Relaxed structures: Pt(111) on Li3PO4(010) (lithiophosphate structure)

The metal film is strained to fit the substrate, and the learned potential PET-MAD placed it. DFT then relaxed the substrate's upper half and the film's two nearest planes, with the rest of the film rigid.

The interface (36 Li, 48 O, 12 P and 56 Pt atoms), relaxed in r2SCAN+rVV10:
152
Lattice="4.8141 0 0 0 18.1683 0 0 0 29.1337" pbc="T T F"
O 1.936 1.28 5.5
O 1.937 4.775 5.501
O 1.936 7.336 5.5
O 1.937 10.831 5.501
O 1.936 13.392 5.5
O 1.937 16.887 5.501
Li 0.079 1.495 5.554
Li 0.078 4.559 5.559
Li 0.079 7.551 5.554
Li 0.078 10.615 5.559
Li 0.079 13.607 5.554
Li 0.078 16.672 5.559
P 2.44 0 6.186
O 3.994 0.001 6.161
P 2.44 6.056 6.186
O 3.994 6.057 6.161
P 2.44 12.112 6.186
O 3.994 12.113 6.161
Li 2.407 3.028 6.254
Li 2.407 9.084 6.254
Li 2.407 15.14 6.254
O 4.375 3.027 6.551
O 4.375 9.084 6.551
O 4.375 15.14 6.551
O 1.975 -0.001 7.674
O 1.975 6.055 7.674
O 1.975 12.112 7.674
Li 0.003 0 7.948
Li 0.003 6.056 7.948
Li 0.003 12.112 7.948
P 0.051 3.028 8.024
O 1.588 3.029 8.049
P 0.051 9.084 8.024
O 1.588 9.085 8.049
P 0.051 15.14 8.024
O 1.588 15.141 8.049
O 4.346 1.761 8.741
O 4.346 4.295 8.741
O 4.346 7.818 8.741
O 4.346 10.351 8.741
O 4.346 13.874 8.741
O 4.346 16.407 8.741
Li 2.415 1.497 8.813
Li 2.415 4.559 8.813
Li 2.415 7.553 8.813
Li 2.415 10.615 8.813
Li 2.415 13.609 8.813
Li 2.415 16.671 8.813
Li 4.81 1.534 10.609
Li 0.004 4.497 10.621
Li 0.004 7.549 10.602
Li 0.005 10.619 10.605
Li 0.004 13.672 10.625
Li 4.81 16.645 10.608
O 1.928 1.275 10.687
O 1.937 4.742 10.7
O 1.943 7.277 10.69
O 1.945 10.89 10.694
O 1.939 13.425 10.704
O 1.929 16.906 10.688
P 2.442 0.007 11.406
O 3.985 0.007 11.382
P 2.451 6.014 11.418
O 3.994 6.008 11.406
Li 2.413 9.083 11.439
P 2.452 12.154 11.423
O 3.995 12.159 11.415
Li 2.389 3.008 11.515
Li 2.39 15.168 11.511
O 4.388 9.083 11.662
O 4.349 3.01 11.822
O 4.351 15.166 11.812
O 1.94 0.01 12.869
O 1.948 6.005 12.885
O 1.948 12.161 12.891
P 0.029 9.077 13.147
Li 0.001 0.013 13.154
Li 4.807 6.037 13.206
O 1.577 9.078 13.199
Li 4.805 12.13 13.221
P 0.021 2.966 13.287
O 1.563 2.977 13.308
P 0.022 15.222 13.278
O 1.564 15.207 13.301
O 4.306 7.798 13.818
O 4.306 10.35 13.83
Li 2.432 7.555 13.923
Li 2.431 10.601 13.924
O 4.306 16.519 13.938
Li 2.405 1.444 14.035
O 4.304 1.675 13.957
O 4.298 4.217 14.036
Li 2.405 4.521 14.004
Li 2.405 13.662 13.996
O 4.295 13.977 14.038
Li 2.408 16.741 14.028
Pt 4.254 1.363 16.438
Pt 4.241 3.977 16.445
Pt 4.254 16.916 16.438
Pt 1.843 0.056 16.477
Pt 1.836 2.663 16.539
Pt 1.823 5.268 16.523
Pt 4.229 6.567 16.526
Pt 4.219 9.145 16.549
Pt 4.227 11.72 16.538
Pt 1.82 13.018 16.535
Pt 4.238 14.305 16.45
Pt 1.833 15.62 16.541
Pt 1.81 7.852 16.567
Pt 1.809 10.436 16.569
Pt 4.119 0.06 18.864
Pt 1.714 1.351 18.921
Pt 4.123 2.653 18.878
Pt 1.714 3.949 18.932
Pt 4.118 5.24 18.907
Pt 4.118 13.049 18.917
Pt 1.713 14.338 18.936
Pt 4.122 15.635 18.881
Pt 1.713 16.935 18.922
Pt 1.711 6.543 18.951
Pt 4.119 7.843 18.952
Pt 1.712 9.143 18.957
Pt 4.119 10.445 18.957
Pt 1.711 11.743 18.956
Pt 1.529 0.061 21.308
Pt 3.936 1.359 21.308
Pt 1.529 2.656 21.308
Pt 3.936 3.954 21.308
Pt 1.529 5.252 21.308
Pt 3.936 6.55 21.308
Pt 1.529 7.847 21.308
Pt 3.936 9.145 21.308
Pt 1.529 10.443 21.308
Pt 3.936 11.74 21.308
Pt 1.529 13.038 21.308
Pt 3.936 14.336 21.308
Pt 1.529 15.634 21.308
Pt 3.936 16.931 21.308
Pt 3.134 0.061 23.575
Pt 0.727 1.359 23.575
Pt 3.134 2.656 23.575
Pt 0.727 3.954 23.575
Pt 3.134 5.252 23.575
Pt 0.727 6.55 23.575
Pt 3.134 7.847 23.575
Pt 0.727 9.145 23.575
Pt 3.134 10.443 23.575
Pt 0.727 11.74 23.575
Pt 3.134 13.038 23.575
Pt 0.727 14.336 23.575
Pt 3.134 15.634 23.575
Pt 0.727 16.931 23.575

The strained film alone (56 Pt atoms), relaxed in r2SCAN+rVV10:
56
Lattice="4.8141 0 0 0 18.1683 0 0 0 29.1337" pbc="T T F"
Pt 1.862 0.06 16.517
Pt 4.269 1.359 16.513
Pt 1.864 2.656 16.51
Pt 4.27 3.952 16.507
Pt 1.863 5.251 16.514
Pt 4.271 6.55 16.513
Pt 1.865 7.848 16.511
Pt 4.272 9.145 16.507
Pt 1.865 10.442 16.511
Pt 4.271 11.74 16.512
Pt 1.864 13.038 16.513
Pt 4.27 14.337 16.506
Pt 1.864 15.634 16.511
Pt 4.268 16.93 16.513
Pt 4.107 0.061 18.931
Pt 1.7 1.358 18.927
Pt 4.108 2.655 18.93
Pt 1.7 3.953 18.927
Pt 4.105 5.25 18.926
Pt 1.698 6.549 18.928
Pt 4.106 7.847 18.928
Pt 1.699 9.145 18.928
Pt 4.106 10.444 18.928
Pt 1.698 11.741 18.929
Pt 4.106 13.04 18.925
Pt 1.7 14.337 18.927
Pt 4.107 15.635 18.929
Pt 1.7 16.932 18.927
Pt 1.529 0.061 21.308
Pt 3.936 1.359 21.308
Pt 1.529 2.656 21.308
Pt 3.936 3.954 21.308
Pt 1.529 5.252 21.308
Pt 3.936 6.55 21.308
Pt 1.529 7.847 21.308
Pt 3.936 9.145 21.308
Pt 1.529 10.443 21.308
Pt 3.936 11.74 21.308
Pt 1.529 13.038 21.308
Pt 3.936 14.336 21.308
Pt 1.529 15.634 21.308
Pt 3.936 16.931 21.308
Pt 3.134 0.061 23.575
Pt 0.727 1.359 23.575
Pt 3.134 2.656 23.575
Pt 0.727 3.954 23.575
Pt 3.134 5.252 23.575
Pt 0.727 6.55 23.575
Pt 3.134 7.847 23.575
Pt 0.727 9.145 23.575
Pt 3.134 10.443 23.575
Pt 0.727 11.74 23.575
Pt 3.134 13.038 23.575
Pt 0.727 14.336 23.575
Pt 3.134 15.634 23.575
Pt 0.727 16.931 23.575

The substrate's slab alone (36 Li, 48 O and 12 P atoms), relaxed in r2SCAN+rVV10:
96
Lattice="4.8141 0 0 0 18.1683 0 0 0 29.1337" pbc="T T F"
O 1.936 1.28 5.5
O 1.937 4.775 5.501
O 1.936 7.336 5.5
O 1.937 10.831 5.501
O 1.936 13.392 5.5
O 1.937 16.887 5.501
Li 0.079 1.495 5.554
Li 0.078 4.559 5.559
Li 0.079 7.551 5.554
Li 0.078 10.615 5.559
Li 0.079 13.607 5.554
Li 0.078 16.672 5.559
P 2.44 0 6.186
O 3.994 0.001 6.161
P 2.44 6.056 6.186
O 3.994 6.057 6.161
P 2.44 12.112 6.186
O 3.994 12.113 6.161
Li 2.407 3.028 6.254
Li 2.407 9.084 6.254
Li 2.407 15.14 6.254
O 4.375 3.027 6.551
O 4.375 9.084 6.551
O 4.375 15.14 6.551
O 1.975 -0.001 7.674
O 1.975 6.055 7.674
O 1.975 12.112 7.674
Li 0.003 0 7.948
Li 0.003 6.056 7.948
Li 0.003 12.112 7.948
P 0.051 3.028 8.024
O 1.588 3.029 8.049
P 0.051 9.084 8.024
O 1.588 9.085 8.049
P 0.051 15.14 8.024
O 1.588 15.141 8.049
O 4.346 1.761 8.741
O 4.346 4.295 8.741
O 4.346 7.818 8.741
O 4.346 10.351 8.741
O 4.346 13.874 8.741
O 4.346 16.407 8.741
Li 2.415 1.497 8.813
Li 2.415 4.559 8.813
Li 2.415 7.553 8.813
Li 2.415 10.615 8.813
Li 2.415 13.609 8.813
Li 2.415 16.671 8.813
Li 0.008 1.531 10.603
Li 0.008 4.525 10.603
Li 0.008 7.587 10.603
Li 0.008 10.581 10.603
Li 0.008 13.643 10.603
Li 0.008 16.637 10.603
O 1.939 1.267 10.675
O 1.939 4.789 10.675
O 1.939 7.323 10.675
O 1.939 10.846 10.675
O 1.939 13.379 10.675
O 1.939 16.902 10.675
P 2.458 0 11.391
O 3.995 0.001 11.368
P 2.458 6.056 11.391
O 3.995 6.057 11.368
P 2.458 12.112 11.391
O 3.995 12.113 11.368
Li 2.405 3.027 11.466
Li 2.405 9.084 11.466
Li 2.405 15.14 11.466
O 4.383 3.028 11.741
O 4.383 9.084 11.741
O 4.383 15.14 11.741
O 1.969 0 12.865
O 1.969 6.056 12.865
O 1.969 12.112 12.865
Li 0.001 0 13.162
P 0.032 3.029 13.229
Li 0.001 6.056 13.162
P 0.032 9.085 13.229
Li 0.001 12.112 13.162
P 0.032 15.141 13.229
O 1.586 3.029 13.258
O 1.586 9.085 13.258
O 1.586 15.141 13.258
Li 2.484 1.532 13.862
O 4.341 1.748 13.915
O 4.34 4.309 13.914
Li 2.483 4.525 13.863
Li 2.484 7.588 13.862
O 4.341 7.805 13.915
O 4.34 10.365 13.914
Li 2.483 10.582 13.863
Li 2.484 13.644 13.862
O 4.341 13.861 13.915
O 4.34 16.421 13.914
Li 2.483 16.638 13.863

The strained film alone (56 Pt atoms), relaxed in r2SCAN+rVV10:
56
Lattice="4.8141 0 0 0 18.1683 0 0 0 29.1337" pbc="T T F"
Pt 0.766 0.117 15.939
Pt 3.173 1.415 15.939
Pt 0.766 2.712 15.939
Pt 3.173 4.01 15.939
Pt 0.766 5.308 15.939
Pt 3.173 6.606 15.939
Pt 0.766 7.903 15.939
Pt 3.173 9.201 15.939
Pt 0.766 10.499 15.939
Pt 3.173 11.797 15.939
Pt 0.766 13.094 15.939
Pt 3.173 14.392 15.939
Pt 0.766 15.69 15.939
Pt 3.173 16.988 15.939
Pt 2.873 0.118 18.347
Pt 0.467 1.416 18.347
Pt 2.874 2.713 18.347
Pt 0.467 4.011 18.347
Pt 2.873 5.309 18.347
Pt 0.467 6.607 18.347
Pt 2.873 7.904 18.347
Pt 0.467 9.202 18.347
Pt 2.874 10.5 18.347
Pt 0.467 11.798 18.347
Pt 2.873 13.095 18.347
Pt 0.467 14.393 18.347
Pt 2.874 15.691 18.347
Pt 0.467 16.988 18.347
Pt 0.21 0.118 20.724
Pt 2.617 1.416 20.724
Pt 0.21 2.714 20.724
Pt 2.617 4.011 20.724
Pt 0.21 5.309 20.724
Pt 2.617 6.607 20.724
Pt 0.21 7.905 20.724
Pt 2.617 9.202 20.724
Pt 0.21 10.5 20.724
Pt 2.617 11.798 20.724
Pt 0.21 13.095 20.724
Pt 2.617 14.393 20.724
Pt 0.21 15.691 20.724
Pt 2.617 16.989 20.724
Pt 1.815 0.118 22.991
Pt 4.222 1.416 22.991
Pt 1.815 2.714 22.991
Pt 4.222 4.011 22.991
Pt 1.815 5.309 22.991
Pt 4.222 6.607 22.991
Pt 1.815 7.904 22.991
Pt 4.222 9.202 22.991
Pt 1.815 10.5 22.991
Pt 4.222 11.798 22.991
Pt 1.815 13.095 22.991
Pt 4.222 14.393 22.991
Pt 1.815 15.691 22.991
Pt 4.222 16.989 22.991
